Relaxed structures from a DFT study of a C dangling bond (backed by three Si, a C adatom over a second-layer C) near the interface of nitrided SiO2 on the polar faces of 4H-SiC

They can include metastable forms and reference structures, such as a clean host or a free molecule. Learned potentials proposed many of the starting structures, and made any amorphous part.

A periodic cell (C166H5N26O124Si244, net moment 1 μB), relaxed in HSE06:
565
Lattice="10.6704 11.089 0 -11.524 11.089 0 -0.4669 -0.38 26.8402" pbc="T T T"
C -3.533 11.788 0.562
C 7.564 11.788 0.562
C 3.29 7.29 0.707
C 0.206 7.943 0.695
C -9.491 13.149 0.732
C 1.606 13.149 0.731
C 2.863 18.38 0.707
C -0.221 19.032 0.696
C -0.965 2.938 0.822
C -4.759 6.516 0.767
C -1.392 14.027 0.821
C -5.186 17.605 0.767
C 1.216 5.058 0.887
N -2.722 8.785 0.913
N 8.375 8.785 0.913
N -5.69 9.565 0.896
N 5.408 9.565 0.896
N -0.551 10.968 0.922
N 10.546 10.968 0.923
C 0.789 16.147 0.886
N -1.848 5.822 1.033
N -8.645 10.248 0.966
N 2.452 10.248 0.966
N -6.515 12.465 0.951
N 4.582 12.465 0.951
N -4.427 14.696 0.997
N 6.671 14.696 0.997
N -7.328 15.372 1
N 3.769 15.372 0.999
N -2.275 16.911 1.032
Si -6.069 7.853 1.306
Si 5.028 7.853 1.306
Si 1.993 8.548 1.349
Si -1.05 9.286 1.316
Si -3.992 10.006 1.278
Si 7.105 10.006 1.278
Si -1.792 12.221 1.329
Si 9.305 12.221 1.329
Si 1.566 19.638 1.35
Si -1.476 20.375 1.317
Si 0.768 3.331 1.445
Si 2.947 5.516 1.446
Si -3.05 7.075 1.424
Si -6.957 10.757 1.387
Si 4.141 10.757 1.387
Si -9.945 11.412 1.38
Si 1.153 11.412 1.379
Si -4.84 12.99 1.372
Si 6.257 12.99 1.372
Si -7.762 13.677 1.386
Si 3.335 13.677 1.386
Si 0.341 14.42 1.445
Si 2.521 16.605 1.445
Si -3.477 18.164 1.423
Si -2.32 4.135 1.455
Si -0.16 6.248 1.486
Si -2.747 15.224 1.454
Si -5.68 15.866 1.457
Si 5.417 15.866 1.457
Si -0.587 17.337 1.486
C -6.104 7.773 3.217
C 4.993 7.773 3.217
C 1.992 8.496 3.244
C -0.971 9.237 3.226
C -3.968 10.029 3.203
C 7.13 10.029 3.203
C -1.839 12.221 3.23
C 9.258 12.221 3.231
C 1.565 19.585 3.245
C -1.397 20.327 3.226
C 0.748 3.333 3.31
C -2.265 4.087 3.319
C 2.883 5.564 3.312
C -0.119 6.287 3.336
C -3.119 7.056 3.296
C -6.955 10.732 3.27
C 4.142 10.732 3.27
C -9.945 11.467 3.267
C 1.152 11.467 3.266
C -4.812 12.944 3.26
C 6.285 12.944 3.26
C -7.81 13.679 3.278
C 3.287 13.68 3.277
C 0.321 14.422 3.309
C -2.692 15.176 3.318
C -5.667 15.917 3.32
C 5.43 15.917 3.32
C 2.456 16.653 3.311
C -0.546 17.376 3.335
C -3.546 18.145 3.296
Si 0.301 1.604 3.899
Si 2.455 3.829 3.927
Si -0.549 4.56 3.936
Si -3.54 5.328 3.936
Si 4.583 6.063 3.92
Si 1.591 6.786 3.921
Si -1.408 7.538 3.919
Si -4.399 8.298 3.874
Si 6.699 8.298 3.874
Si -7.388 9.005 3.878
Si 3.709 9.005 3.878
Si 0.722 9.738 3.886
Si -2.259 10.486 3.859
Si 8.839 10.486 3.86
Si -5.247 11.229 3.893
Si 5.85 11.229 3.893
Si -8.237 11.958 3.907
Si 2.86 11.958 3.906
Si -0.126 12.693 3.898
Si -3.116 13.441 3.904
Si 7.981 13.441 3.904
Si -6.096 14.178 3.912
Si 5.001 14.178 3.912
Si 2.028 14.918 3.926
Si -0.976 15.649 3.935
Si -3.967 16.417 3.936
Si 4.157 17.152 3.919
Si 1.164 17.875 3.921
Si -1.835 18.627 3.918
Si 0.296 20.827 3.886
C 0.3 1.607 5.789
C 2.448 3.834 5.808
C -0.548 4.568 5.813
C -3.54 5.324 5.814
C 4.58 6.063 5.804
C 1.587 6.791 5.809
C -1.41 7.537 5.803
C -4.403 8.283 5.78
C 6.694 8.283 5.78
C -7.387 9.003 5.783
C 3.71 9.003 5.782
C 0.727 9.736 5.781
C -2.261 10.479 5.763
C 8.836 10.48 5.764
C -5.248 11.226 5.792
C 5.849 11.226 5.791
C -8.234 11.962 5.798
C 2.863 11.962 5.797
C -0.127 12.696 5.787
C -3.112 13.439 5.793
C 7.985 13.439 5.795
C -6.092 14.182 5.799
C 5.006 14.182 5.798
C 2.021 14.923 5.807
C -0.975 15.658 5.812
C -3.967 16.414 5.813
C 4.154 17.152 5.803
C 1.161 17.88 5.808
C -1.837 18.626 5.802
C 0.3 20.825 5.782
Si 0.736 3.334 6.415
Si -2.264 4.083 6.413
Si 2.876 5.563 6.421
Si -0.128 6.304 6.416
Si -3.119 7.05 6.424
Si -6.103 7.784 6.423
Si 4.995 7.784 6.423
Si 2.008 8.513 6.427
Si -0.98 9.258 6.416
Si -3.968 9.998 6.411
Si 7.129 9.998 6.412
Si -6.956 10.728 6.418
Si 4.141 10.728 6.418
Si -9.942 11.459 6.405
Si 1.155 11.458 6.403
Si -1.834 12.198 6.398
Si 9.263 12.198 6.4
Si -4.817 12.948 6.422
Si 6.28 12.948 6.422
Si -7.796 13.688 6.418
Si 3.301 13.689 6.416
Si 0.31 14.423 6.414
Si -2.691 15.173 6.411
Si -5.672 15.912 6.427
Si 5.425 15.912 6.427
Si 2.45 16.652 6.42
Si -0.555 17.393 6.415
Si -3.545 18.139 6.424
Si 1.581 19.602 6.428
Si -1.406 20.347 6.417
C -1.407 1.105 8.279
C 0.737 3.337 8.296
C -2.269 4.089 8.284
C -5.25 4.822 8.313
C 2.878 5.563 8.299
C -0.132 6.309 8.292
C -3.116 7.046 8.315
C -6.105 7.778 8.313
C 4.993 7.778 8.312
C -9.091 8.512 8.325
C 2.006 8.512 8.323
C -0.978 9.261 8.308
C -3.97 9.995 8.304
C 7.127 9.995 8.304
C -6.958 10.727 8.314
C 4.139 10.727 8.313
C -9.939 11.454 8.284
C 1.158 11.454 8.281
C -1.834 12.193 8.276
C -4.817 12.952 8.309
C 6.279 12.951 8.31
C -7.791 13.692 8.295
C 3.307 13.693 8.293
C 0.31 14.426 8.294
C -2.697 15.178 8.282
C -5.676 15.911 8.313
C 2.452 16.652 8.297
C -0.56 17.399 8.29
C -3.543 18.135 8.315
C -1.404 20.35 8.309
Si -1.003 2.838 8.869
Si -3.967 3.593 8.936
Si 1.164 5.095 8.893
Si -1.829 5.806 8.933
Si -4.825 6.547 8.945
Si -2.685 8.773 8.94
Si -5.677 9.495 8.947
Si 5.42 9.496 8.946
Si -11.64 10.984 8.936
Si -0.543 10.984 8.935
Si -3.537 11.718 8.934
Si 7.56 11.718 8.934
Si -6.526 12.455 8.939
Si 4.57 12.455 8.939
Si -9.489 13.168 8.891
Si 1.609 13.167 8.887
Si -1.431 13.927 8.865
Si -4.392 14.682 8.936
Si -7.378 15.416 8.949
Si 3.717 15.416 8.949
Si 0.737 16.186 8.89
Si -2.256 16.894 8.933
Si -5.251 17.636 8.944
Si -3.111 19.862 8.94
Si -7.809 7.279 8.957
Si 3.289 7.28 8.956
Si 0.292 8.023 8.951
Si -8.667 10.235 8.956
Si 2.43 10.236 8.955
Si -0.135 19.111 8.952
C -1.01 2.837 10.72
C 1.619 13.156 10.746
C -1.439 13.925 10.712
C 0.739 16.198 10.749
C -3.96 3.598 10.828
C 1.165 5.106 10.756
C -1.826 5.802 10.832
C -4.823 6.545 10.838
C -2.683 8.781 10.831
C -5.683 9.484 10.846
C 5.414 9.485 10.845
C -11.632 10.993 10.84
C -0.535 10.993 10.838
C -3.535 11.723 10.829
C 7.561 11.724 10.829
C -6.53 12.455 10.832
C 4.565 12.455 10.832
C -9.479 13.158 10.753
C -4.385 14.687 10.828
C -2.251 16.891 10.832
C -5.248 17.635 10.838
C -3.109 19.87 10.832
C -7.818 7.27 10.862
C 3.28 7.272 10.859
C 0.279 8.02 10.856
C -8.674 10.229 10.865
C 2.423 10.23 10.864
C -7.375 15.419 10.855
C 3.72 15.418 10.856
C -0.148 19.107 10.859
Si 0.306 14.424 11.139
Si 0.733 3.335 11.152
Si -1.39 1.144 11.434
Si -2.234 4.066 11.434
Si -3.108 7.05 11.432
Si -1.815 12.234 11.433
Si -4.823 12.963 11.437
Si 6.272 12.963 11.437
Si -2.657 15.154 11.435
Si -3.533 18.138 11.432
Si -5.233 4.823 11.476
Si 2.848 5.544 11.485
Si -0.122 6.281 11.484
Si -6.112 7.752 11.492
Si 4.986 7.753 11.49
Si -9.113 8.495 11.485
Si 1.984 8.496 11.483
Si -0.98 9.283 11.473
Si -3.978 10.001 11.452
Si 7.119 10.001 11.451
Si -6.957 10.727 11.46
Si 4.139 10.727 11.459
Si -9.934 11.483 11.502
Si 1.163 11.485 11.501
Si -7.816 13.69 11.458
Si 3.277 13.69 11.459
Si -5.657 15.912 11.476
Si 2.417 16.63 11.489
Si -0.547 17.366 11.487
Si -1.407 20.371 11.474
C 0.734 3.33 12.888
C 0.307 14.418 12.862
C -1.374 1.171 13.33
C -2.201 4.054 13.348
C -3.1 7.062 13.294
C -3.989 10.012 13.336
C 7.107 10.011 13.335
C -6.962 10.714 13.348
C 4.135 10.712 13.348
C -1.797 12.262 13.33
C -4.839 12.976 13.305
C 6.255 12.976 13.305
C -3.524 18.15 13.295
C -5.195 4.833 13.389
C 2.83 5.509 13.417
C -0.131 6.261 13.431
C -6.131 7.722 13.412
C 4.969 7.723 13.41
C -9.131 8.484 13.368
C 1.966 8.484 13.366
C -0.987 9.316 13.381
C -7.83 13.703 13.364
C 3.26 13.703 13.366
C -2.62 15.14 13.351
C -5.616 15.923 13.389
C 2.396 16.591 13.425
C -0.556 17.341 13.439
C -1.414 20.404 13.382
C -9.932 11.504 13.488
C 1.164 11.506 13.488
Si 0.35 1.821 13.889
Si -2.693 2.361 13.921
Si 2.238 3.75 13.868
Si -0.393 4.407 13.883
Si -3.438 5.336 13.917
Si -7.416 8.984 13.925
Si 3.682 8.982 13.924
Si -2.296 10.558 13.94
Si 8.798 10.555 13.94
Si -5.27 11.254 13.941
Si 5.826 11.253 13.94
Si -0.069 12.93 13.886
Si -3.117 13.448 13.919
Si 1.783 14.825 13.878
Si -0.8 15.472 13.89
Si -3.857 16.423 13.918
Si -1.423 7.589 13.951
Si -4.4 8.267 13.963
Si 6.699 8.266 13.963
Si -8.19 11.981 14.001
Si 2.906 11.979 14
Si -6.098 14.219 13.986
Si 4.992 14.218 13.986
Si -1.847 18.674 13.952
Si -6.548 5.962 14.052
Si 4.556 5.965 14.05
Si 1.566 6.732 14.077
Si -10.38 9.742 14.063
Si 0.717 9.743 14.063
Si 1.138 17.822 14.08
C 0.736 3.326 15.115
C 0.306 14.389 15.175
H -4.385 8.263 15.443
H 6.713 8.261 15.442
O -3.144 5.46 15.527
O -7.615 8.942 15.546
O 3.482 8.935 15.544
O -3.561 16.549 15.529
O -2.713 2.194 15.557
O -2.551 10.744 15.573
O 8.545 10.743 15.572
O -7.882 12.063 15.621
O 3.213 12.062 15.622
O -3.136 13.283 15.558
O 4.549 5.675 15.688
N -1.594 7.779 15.662
N -5.225 11.507 15.682
N 5.871 11.505 15.681
N -6.15 14.198 15.746
N 4.945 14.196 15.746
O 4.12 16.762 15.691
N -2.017 18.871 15.664
N 0.737 9.421 15.806
N 0.308 20.518 15.807
N 1.632 6.789 15.852
N 1.204 17.888 15.859
Si -3.605 11.849 16.184
Si 7.492 11.849 16.184
Si -8.97 8.442 16.283
Si 2.127 8.43 16.28
Si -6.469 12.561 16.285
Si 4.628 12.559 16.284
H 0.29 14.36 16.263
Si -2.107 6.321 16.423
Si -2.531 17.415 16.425
O -0.742 5.441 16.682
Si -0.613 8.768 16.691
Si -6.51 15.587 16.73
Si 4.586 15.585 16.731
O -1.161 16.539 16.693
Si -1.044 19.869 16.692
Si 0.61 6.237 17.166
Si 0.184 17.352 17.175
O -4.974 5.179 17.706
O -2.872 6.769 17.743
O 0.034 7.669 17.707
O -5.395 16.271 17.7
O -3.297 17.863 17.745
O -0.397 18.777 17.716
O -8.519 8.444 17.811
O 2.583 8.431 17.807
O -1.302 9.689 17.825
O -3.612 11.96 17.763
O 7.482 11.958 17.762
O -7.59 15.024 17.841
O 3.5 15.019 17.838
O -1.74 20.79 17.824
O -6.622 12.61 17.9
O 4.475 12.607 17.899
Si -4.216 6.347 18.519
Si -4.641 17.437 18.519
O 1.153 5.651 18.602
O 0.727 16.751 18.604
O -5.13 7.673 18.695
O 5.967 7.672 18.698
Si 3.569 13.672 18.75
O 0.282 0.661 18.831
O -0.153 11.75 18.832
Si -7.525 13.677 18.752
O -9.004 13.078 18.966
O 2.086 13.073 18.95
Si -1.081 10.471 19.216
Si -1.507 21.568 19.216
Si 2.461 8.854 19.343
O -5.073 10.337 19.305
O 6.028 10.335 19.309
Si -3.902 11.463 19.261
Si 7.194 11.466 19.262
Si -8.634 8.861 19.35
O -9.027 10.426 19.385
O 2.062 10.419 19.369
Si -9.803 11.837 19.57
Si 1.292 11.83 19.564
Si -5.563 8.838 19.733
Si 5.531 8.838 19.735
O -2.529 10.818 19.765
O 8.572 10.835 19.77
O -3.652 5.805 19.925
O -4.076 16.892 19.924
Si 0.68 6.373 20.016
O -7.152 8.772 19.973
O 3.941 8.776 19.971
Si 0.255 17.469 20.023
O -0.955 6.203 20.118
O 1.425 7.835 20.073
O -4.103 12.804 20.134
O 6.983 12.807 20.132
O -1.38 17.295 20.122
O 1.001 18.929 20.079
O -6.9 13.875 20.221
O 4.184 13.867 20.221
O -0.377 9.828 20.566
O -0.806 20.918 20.565
Si -2.291 5.504 20.745
Si -2.716 16.594 20.747
O -2.176 3.876 20.849
O -2.597 14.966 20.848
O -4.883 8.467 21.141
O 6.205 8.464 21.146
O -10.108 11.969 21.169
O 0.997 11.964 21.164
Si -3.185 2.697 21.329
Si -3.605 13.786 21.331
O 1.189 5.672 21.392
O 0.764 16.762 21.395
Si -6.394 13.697 21.74
Si 4.697 13.694 21.74
Si -10.889 10.694 21.83
Si 0.212 10.693 21.829
O -4.975 14.466 21.885
O 6.114 14.467 21.882
O -2.528 6.103 22.218
O -3.474 10.412 22.162
O 7.619 10.409 22.16
O -6.079 12.162 22.172
O 5.014 12.161 22.174
O -2.956 17.192 22.219
O -2.464 1.831 22.495
Si -4.478 9.205 22.5
Si 6.615 9.204 22.503
O -2.883 12.922 22.497
O -0.571 0.067 22.776
O -9.838 9.932 22.801
O 1.262 9.931 22.801
O -0.992 11.159 22.774
O -7.526 14.206 22.756
O 3.565 14.206 22.756
Si 1.294 5.778 22.995
Si -2.549 11.42 23.005
Si 8.542 11.418 23.003
Si 0.867 16.868 22.999
O -5.756 9.816 23.267
O 5.34 9.817 23.272
O -3.75 8.144 23.428
O 7.346 8.144 23.429
O 1.844 4.366 23.52
Si -3.361 6.594 23.489
O 2.337 6.915 23.461
Si -6.23 11.326 23.548
O 1.415 15.456 23.525
Si -3.789 17.682 23.49
O 1.911 18.006 23.462
Si 4.865 11.326 23.552
O -4.695 5.699 23.688
O -5.122 16.787 23.688
O -0.09 6.105 23.754
O -0.517 17.197 23.754
O -7.789 11.301 23.882
O 3.307 11.301 23.888
Si 3.19 3.662 24.032
Si 2.762 14.751 24.034
Si -9.06 10.364 24.161
Si 2.037 10.363 24.164
O -2.901 11.105 24.57
O 8.19 11.103 24.568
O -6.514 7.316 24.686
O 4.582 7.316 24.686
O 4.196 4.684 24.779
Si -5.805 5.865 24.837
Si 5.291 5.865 24.838
O -2.452 6.532 24.803
Si -8.108 7.525 24.799
Si 2.987 7.523 24.798
O -5.377 11.956 24.794
O 5.718 11.959 24.796
O 3.77 15.773 24.778
O -2.879 17.621 24.804
O -8.54 9.056 24.928
O 2.554 9.054 24.929
Si -0.969 6.046 25.109
O -10.005 11.232 25.134
O 1.09 11.231 25.134
O -8.876 13.634 25.07
O 2.22 13.634 25.072
Si -1.396 17.135 25.11
O -0.045 2.169 25.235
O -0.473 13.258 25.234
O -2.815 2.36 25.37
O -3.243 13.45 25.37
O -1.119 4.47 25.492
Si -3.916 11.951 25.524
Si 7.18 11.952 25.525
O -1.546 15.559 25.491
Si 1.433 1.661 25.693
Si 1.005 12.749 25.694
Si -1.357 2.911 25.845
Si -1.785 14 25.845
O 2.545 6.717 26.143
O -0.298 7.137 26.143
O 2.118 17.808 26.143
O -0.725 18.227 26.144
O -4.994 5.875 26.227
O -5.421 16.965 26.227
H 0.788 4.683 26.638
H 0.362 15.773 26.637
